Relaxed point defects in IrSbTe (P213)

Each is one defect in a periodic cell, named by the atoms that it adds and removes. Nearby atoms may have rearranged, and its site needn't be the most stable one. Unless it was free, the lattice is the bulk crystal's, which may come from another functional.

One interstitial H atom (HIr16Sb16Te16, charge +1), loosely relaxed in r2SCAN+rVV10:
49
Lattice="6.4241 -6.4241 -6.4241 6.4241 6.4241 -6.4241 6.4241 -6.4241 6.4241" pbc="T T T"
Sb 13.67 -0.863 -10.365
Ir 9.63 -0.005 -9.617
Sb 10.446 -2.391 -8.814
Sb 15.244 -5.597 -7.237
Te 7.233 -2.395 -7.231
Te 13.641 -2.399 -7.212
Sb 8.829 0.823 -7.231
Te 7.237 4.032 -7.209
Ir 12.864 -6.409 -6.404
Ir 9.651 -3.218 -6.43
Ir 16.049 -3.21 -6.435
Ir 6.442 0.016 -6.405
Ir 6.497 -6.356 -6.349
Te 16.868 -7.218 -5.608
Sb 12.036 -4.029 -5.594
Te 10.446 -0.809 -5.614
Sb 5.612 2.394 -5.6
H 7.395 -5.423 -5.479
Sb 13.665 -7.237 -4.019
Te 8.847 -4.009 -3.997
Te 15.249 -4.019 -4.005
Sb 7.253 -0.816 -4.023
Te 8.839 2.397 -4.01
Ir 12.838 -9.618 -3.217
Ir 9.629 -6.433 -3.194
Ir 6.413 -3.194 -3.218
Ir 12.836 -3.191 -3.209
Ir 9.64 -0.005 -3.189
Ir 6.408 3.208 -3.21
Sb 10.447 -8.814 -2.394
Te 5.617 -5.602 -2.399
Te 12.048 -5.608 -2.399
Sb 4.026 -2.393 -2.394
Sb 10.46 -2.377 -2.379
Te 5.636 0.805 -2.406
Sb 2.49 0.826 -0.861
Sb 8.824 -5.591 -0.812
Te 7.229 -2.393 -0.798
Ir 6.44 -6.406 0.017
Ir 3.23 -3.216 -0.004
Ir 9.657 -3.209 -0.003
Sb 11.983 -10.373 0.825
Te 10.437 -7.222 0.796
Sb 5.616 -4.027 0.82
Te 4.024 -0.818 0.817
Sb 7.245 -7.242 2.398
Te 8.836 -4.017 2.407
Ir 9.637 -6.439 3.206
Te 5.643 -5.601 4.024

One interstitial H atom (HIr16Sb16Te16, charge -1), loosely relaxed in r2SCAN+rVV10:
49
Lattice="6.4241 -6.4241 -6.4241 6.4241 6.4241 -6.4241 6.4241 -6.4241 6.4241" pbc="T T T"
Sb 13.672 -0.832 -10.449
Sb 10.454 -2.394 -8.824
Te 12.043 0.8 -8.84
Sb 8.839 -5.61 -7.229
Te 13.657 -2.401 -7.233
Sb 8.831 0.8 -7.241
Te 7.227 4.014 -7.211
Ir 9.636 -3.205 -6.465
Ir 6.45 -6.423 -6.413
Ir 6.451 -0.006 -6.404
Ir 9.643 3.182 -6.442
Te 10.448 -0.833 -5.625
Sb 5.617 2.381 -5.595
Sb 11.948 -4.143 -5.51
H 10.905 -5.16 -4.465
Sb 13.643 -7.244 -4.028
Te 8.775 -4.016 -4.042
Te 15.231 -4.035 -4.033
Sb 7.223 -0.822 -4.01
Sb 13.658 -0.825 -4.036
Te 8.839 2.394 -4.013
Ir 9.613 -6.45 -3.2
Ir 16.043 -6.447 -3.209
Ir 6.396 -3.205 -3.212
Ir 12.859 -3.174 -3.194
Ir 9.622 -0.021 -3.201
Ir 6.418 3.22 -3.223
Sb 10.439 -8.805 -2.391
Sb 4.003 -2.402 -2.408
Sb 10.445 -2.413 -2.41
Te 5.612 0.82 -2.386
Te 12.061 -5.59 -2.349
Te 13.637 -8.834 -0.8
Sb 8.818 -5.615 -0.832
Te 7.233 -2.427 -0.807
Sb 8.826 0.82 -0.821
Ir 9.654 -9.646 -0.017
Ir 6.442 -6.415 0.006
Ir 9.653 -3.236 -0.017
Ir 6.473 -0.034 -0.014
Sb 12.025 -10.468 0.816
Te 10.434 -7.235 0.796
Sb 5.613 -4.05 0.812
Te 4.041 -0.878 0.781
Te 10.44 -0.82 0.795
Te 8.831 -4.025 2.408
Ir 9.613 -6.437 3.219
Ir 6.4 -3.202 3.201
Te 5.623 -5.618 4.015
